Relaxed structures from a DFT study of an O vacancy holding one H in amorphous Ga-Zn oxide (Ga:Zn = 1:1)

They can include metastable forms and reference structures, such as a clean host or a free molecule. Learned potentials proposed many of the starting structures, and made any amorphous part.

A periodic cell (Ga36HO89Zn36, charge +1), relaxed in r2SCAN:
162
Lattice="12.6926 0 0 0 12.6926 0 0 0 12.6926" pbc="T T T"
Ga 10.423 6.113 -0.001
Zn 10.568 3.033 0.118
O 4.449 9.485 0.07
O 7.583 0.074 0.164
O 5.507 2.998 0.186
O 10.891 7.886 0.162
Ga 7.336 6.72 0.33
O 4.173 12.603 0.441
O 11.612 4.764 0.499
O 1.842 3.483 0.569
Ga 1.175 1.815 0.72
O 8.635 2.993 0.675
Ga 2.732 9.23 0.716
Zn 7.217 10.881 0.737
O 11.936 1.755 0.802
O 8.857 5.856 0.907
O 9.15 10.418 1.144
Ga 0.355 10.503 1.126
Ga 8.085 1.337 1.346
O 0.474 8.689 1.391
O 2.129 10.851 1.507
O 11.804 11.764 1.504
O 3.967 5.374 1.615
O 6.115 7.217 1.597
Ga 5.265 8.812 1.565
Ga 3.22 12.347 1.971
Ga 5.696 2.973 2.068
O 9.548 0.667 2.18
O 1.993 1.058 2.213
Zn 2.777 4.026 2.197
O 3.5 8.362 2.204
Ga 10.06 11.616 2.169
Zn 8.65 4.481 2.328
O 6.156 10.231 2.271
O 6.644 4.507 2.377
Zn 12.155 4.47 2.384
O 6.665 1.5 2.484
Ga 5.385 5.864 2.649
Zn 11.031 1.794 2.685
O 10.505 3.618 2.982
Ga 12.515 8.053 3
O 4.225 3.015 3.191
O 1.168 3.839 3.314
H 12.109 0.937 3.419
O 12.492 6.183 3.403
O 10.768 8.248 3.395
O 4.134 12.106 3.609
Ga 2.718 8.13 3.841
Zn 6.045 0.253 3.854
Zn 1.672 1.957 3.965
O 8.851 5.454 4.049
O 7.928 8.696 4.019
Ga 6.854 10.132 4.014
O 10.407 11.349 3.997
O 7.691 11.81 3.998
Zn 10.42 6.545 4.121
O 5.556 6.694 4.226
O 1.002 8.806 4.15
O 2.692 6.378 4.439
Zn 9.703 9.338 4.449
Ga 1.171 5.36 4.453
Zn 11.993 12.376 4.543
Zn 7.457 6.862 4.562
Zn 10.104 4.072 4.922
Ga 4.497 2.876 5.024
Ga 3.956 10.939 5.075
O 0.779 0.8 5.237
O 3.336 9.21 5.157
O 5.797 1.595 5.281
Ga 9.022 11.883 5.293
O 5.742 10.641 5.458
O 2.855 2.298 5.617
Zn 4.326 6.356 5.649
O 10.813 2.566 5.853
Zn 1.515 9.694 5.915
O 4.689 4.424 6.019
O 0.727 4.663 6.036
O 10.621 5.845 5.995
O 9.255 10.223 6.088
O 2.647 11.411 6.376
Ga 12.186 1.517 6.504
O 7.757 6.952 6.461
O 11.499 12.445 6.472
O 8.484 0.398 6.568
Zn 2.279 0.681 6.657
Ga 6.64 1.516 6.901
Zn 1.899 3.48 6.955
O 12.591 9.661 6.984
Zn 9.553 2.001 7.206
Zn 12.116 5.476 7.158
Ga 9.337 6.478 7.166
O 7.846 2.883 7.296
O 4.68 7.315 7.264
Zn 6.053 10.734 7.397
O 0.766 2.042 7.717
Ga 4.667 4.171 7.836
Zn 6.502 7.115 7.841
Ga 9.371 9.678 7.832
Ga 12.108 11.306 7.787
O 6.146 0.018 7.924
O 5.353 2.466 8.112
O 9.912 7.958 8.165
O 0.383 6.761 8.253
Zn 8.183 12.192 8.315
O 3.176 0.288 8.446
O 2.955 4.168 8.422
Ga 0.379 8.537 8.403
O 2.179 9.155 8.387
O 4.528 10.174 8.382
Ga 2.848 11.078 8.406
O 8.923 5.24 8.466
Ga 3.9 8.419 8.484
O 7.707 10.29 8.465
O 10.833 1.531 8.585
Ga 7.472 4.074 8.647
O 10.498 10.943 8.627
O 5.972 5.15 8.704
O 11.485 4.512 8.81
Ga 4.8 0.959 9.033
O 0.864 11.558 8.973
Zn 12.334 2.756 9.213
O 7.203 7.616 9.632
Zn 0.094 5.625 9.78
O 8.374 0.505 9.927
Ga 9.917 4.392 9.903
Zn 9.206 7.467 9.967
O 4.151 7.567 10.084
O 12.528 9.14 10.088
Ga 10.07 1.179 10.215
Ga 2.698 3.687 10.208
Zn 2.137 0.441 10.318
O 8.139 3.593 10.29
Zn 5.695 6.445 10.325
O 0.865 3.749 10.415
Zn 7.321 9.398 10.403
O 3.383 2.015 10.538
Zn 10.959 10.588 10.501
O 2.882 11.222 10.515
O 5.473 0.496 10.678
Ga 1.266 10.287 10.664
O 9.487 9.364 10.823
O 10.622 2.85 10.894
O 10.093 5.977 10.888
Zn 2.627 6.94 11.021
O 3.424 5.088 11.146
Ga 7.135 12.568 11.108
O 10.76 12.506 11.233
O 0.761 6.383 11.428
O 6.577 10.816 11.453
Zn 4.515 11.158 11.716
O 1.9 8.794 11.82
O 1.049 0.717 11.932
O 6.392 5.544 11.933
Zn 7.323 3.736 12.031
Zn 12.663 8.086 11.991
O 0.037 10.861 12.001
Zn 4.505 1.505 12.109
Zn 0.713 4.61 12.23
Ga 12.075 0.023 12.456
O 7.727 8.39 12.466
Zn 4.596 4.794 12.586
Ga 9.438 9.027 12.653

A periodic cell (Ga36HO89Zn36, charge +1), relaxed in HSE06:
162
Lattice="12.6926 0 0 0 12.6926 0 0 0 12.6926" pbc="T T T"
Zn 10.571 3.034 0.113
O 4.45 9.486 0.076
O 7.578 0.075 0.169
O 5.506 3.001 0.194
O 10.884 7.879 0.157
Ga 7.335 6.721 0.335
O 4.162 12.606 0.438
O 11.606 4.768 0.498
O 1.812 3.48 0.588
Ga 1.162 1.811 0.732
O 8.636 2.985 0.674
Ga 2.736 9.24 0.716
Zn 7.226 10.876 0.738
O 11.928 1.747 0.802
O 8.853 5.853 0.899
O 9.159 10.415 1.142
Ga 0.357 10.506 1.118
Ga 8.082 1.339 1.346
O 0.451 8.7 1.395
O 2.127 10.85 1.509
O 11.801 11.759 1.492
O 3.975 5.367 1.617
O 6.109 7.216 1.595
Ga 5.259 8.807 1.566
Ga 3.216 12.349 1.969
Ga 5.7 2.98 2.07
O 9.536 0.66 2.182
O 1.994 1.059 2.215
Zn 2.779 4.022 2.194
O 3.493 8.363 2.197
Ga 10.064 11.619 2.161
Zn 8.654 4.491 2.331
O 6.157 10.216 2.269
O 6.647 4.508 2.378
Zn 12.16 4.477 2.382
O 6.664 1.509 2.48
Ga 5.389 5.86 2.645
Zn 11.018 1.785 2.684
O 10.518 3.617 2.985
Ga 12.51 8.057 3.001
O 4.234 3.024 3.195
O 1.174 3.849 3.323
H 12.119 0.927 3.41
O 12.499 6.188 3.403
O 10.775 8.244 3.423
O 4.132 12.102 3.601
Ga 2.712 8.134 3.83
Zn 6.041 0.269 3.853
Zn 1.669 1.961 3.971
O 8.865 5.455 4.049
O 7.914 8.702 4.032
Ga 6.837 10.13 4.015
O 10.388 11.358 3.992
O 7.669 11.806 4.008
Zn 10.439 6.539 4.14
O 1.003 8.812 4.136
O 5.56 6.674 4.224
O 2.687 6.391 4.438
Zn 9.686 9.351 4.431
Ga 1.176 5.367 4.452
Zn 7.457 6.859 4.564
Zn 11.982 12.377 4.551
Zn 10.104 4.062 4.92
Ga 4.494 2.882 5.026
O 3.332 9.22 5.133
Ga 3.952 10.942 5.068
O 0.775 0.809 5.239
O 5.798 1.61 5.282
Ga 9.001 11.878 5.288
O 5.729 10.632 5.457
O 2.861 2.294 5.621
Zn 4.325 6.358 5.647
O 10.816 2.552 5.847
Zn 1.518 9.694 5.902
O 4.676 4.423 6.027
O 0.747 4.687 6.042
O 10.62 5.836 6.005
O 9.26 10.23 6.084
O 2.651 11.409 6.371
Ga 12.191 1.516 6.505
O 7.761 6.934 6.46
O 11.522 12.443 6.481
O 8.481 0.394 6.561
Zn 2.277 0.679 6.659
Ga 6.634 1.525 6.899
Zn 1.904 3.484 6.954
O 12.607 9.651 6.985
Zn 9.553 1.988 7.192
Zn 12.125 5.486 7.159
Ga 9.336 6.471 7.168
O 7.845 2.875 7.306
O 4.682 7.325 7.264
Zn 6.041 10.737 7.397
O 0.761 2.053 7.713
Ga 4.671 4.166 7.839
Zn 6.503 7.11 7.831
Ga 9.372 9.682 7.822
Ga 12.121 11.291 7.783
O 6.147 0.025 7.915
O 5.35 2.462 8.109
O 9.893 7.959 8.157
O 0.382 6.77 8.258
Zn 8.166 12.203 8.314
O 3.184 0.279 8.45
O 2.965 4.158 8.428
Ga 0.393 8.541 8.408
O 2.188 9.15 8.396
O 4.52 10.172 8.383
Ga 2.842 11.075 8.407
O 8.925 5.234 8.463
Ga 3.903 8.418 8.49
O 7.713 10.298 8.453
O 10.824 1.538 8.585
Ga 7.478 4.074 8.646
O 10.516 10.922 8.618
O 5.977 5.142 8.7
O 11.479 4.522 8.817
Ga 4.804 0.954 9.027
O 0.875 11.54 8.962
Zn 12.324 2.768 9.203
O 7.2 7.625 9.625
Zn 0.098 5.629 9.778
O 8.382 0.489 9.939
Ga 9.913 4.394 9.905
Zn 9.203 7.469 9.962
O 4.148 7.552 10.079
O 12.541 9.14 10.089
Ga 10.071 1.177 10.211
Ga 2.695 3.682 10.208
Zn 2.157 0.433 10.344
O 8.137 3.601 10.288
Zn 5.712 6.454 10.32
O 0.865 3.752 10.41
Zn 7.339 9.414 10.393
O 3.38 2.015 10.544
Zn 10.959 10.586 10.492
O 2.879 11.218 10.521
O 5.487 0.513 10.67
Ga 1.271 10.282 10.668
O 9.487 9.365 10.83
O 10.607 2.848 10.89
O 10.076 5.975 10.891
Zn 2.63 6.932 11.03
Ga 7.135 12.572 11.116
O 3.405 5.074 11.164
O 10.773 12.509 11.222
O 0.758 6.385 11.427
O 6.579 10.823 11.451
Zn 4.517 11.156 11.725
O 1.901 8.796 11.833
O 1.046 0.717 11.946
O 6.391 5.553 11.935
Zn 7.328 3.743 12.033
Zn 12.668 8.084 12
O 0.045 10.863 11.999
Zn 4.517 1.507 12.106
Zn 0.713 4.609 12.222
Ga 12.076 0.022 12.452
O 7.735 8.384 12.471
Zn 4.603 4.796 12.584
Ga 10.418 6.111 12.688
Ga 9.439 9.022 12.655
